Relaxed crystal structures

Rb3In2Sb2 (Immm), relaxed in r2SCAN+rVV10:
{"group": "Immm", "cell": {"a": 4.604, "b": 5.712, "c": 21.612}, "sites": [["Rb", "2a", 0, 0, 0], ["Rb", "4j", 0.5, 0, 0.1863], ["In", "4i", 0, 0, 0.4367], ["Sb", "4j", 0.5, 0, 0.3617]]}

Rb3In2Sb2 (Immm), relaxed in PBEsol:
{"group": "Immm", "cell": {"a": 4.588, "b": 5.699, "c": 21.579}, "sites": [["Rb", "2a", 0, 0, 0], ["Rb", "4j", 0.5, 0, 0.1859], ["In", "4i", 0, 0, 0.4366], ["Sb", "4j", 0.5, 0, 0.3614]]}

Ni4InSb (Cmcm), relaxed in r2SCAN+rVV10:
{"group": "Cmcm", "cell": {"a": 3.723, "b": 17.485, "c": 5.113}, "sites": [["Ni", "4a", 0, 0, 0], ["Ni", "4c", 0, 0.4299, 0.25], ["Ni", "8f", 0, 0.1419, 0.5146], ["In", "4c", 0, 0.2705, 0.25], ["Sb", "4c", 0, 0.5808, 0.25]]}

Ni4InSb (P-6m2), relaxed in r2SCAN+rVV10:
{"group": "P-6m2", "cell": {"a": 4.233, "c": 5.193}, "sites": [["Ni", "2g", 0, 0, 0.2512], ["Ni", "1e", "2/3", "1/3", 0], ["Ni", "1d", "1/3", "2/3", 0.5], ["In", "1c", "1/3", "2/3", 0], ["Sb", "1f", "2/3", "1/3", 0.5]]}

KIn2Sb2 (C2/m), relaxed in r2SCAN+rVV10:
{"group": "C2/m", "cell": {"a": 8.9, "b": 4.703, "c": 8.064, "beta": 91.52}, "sites": [["K", "2a", 0, 0, 0], ["In", "4i", 0.3455, 0, 0.6344], ["Sb", "4i", 0.331, 0, 0.2694]]}

KIn2Sb2 (P63/mmc), relaxed in r2SCAN+rVV10:
{"group": "P6_3/mmc", "cell": {"a": 4.559, "c": 19.591}, "sites": [["K", "2a", 0, 0, 0], ["In", "4f", "2/3", "1/3", 0.176], ["Sb", "4f", "1/3", "2/3", 0.1236]]}
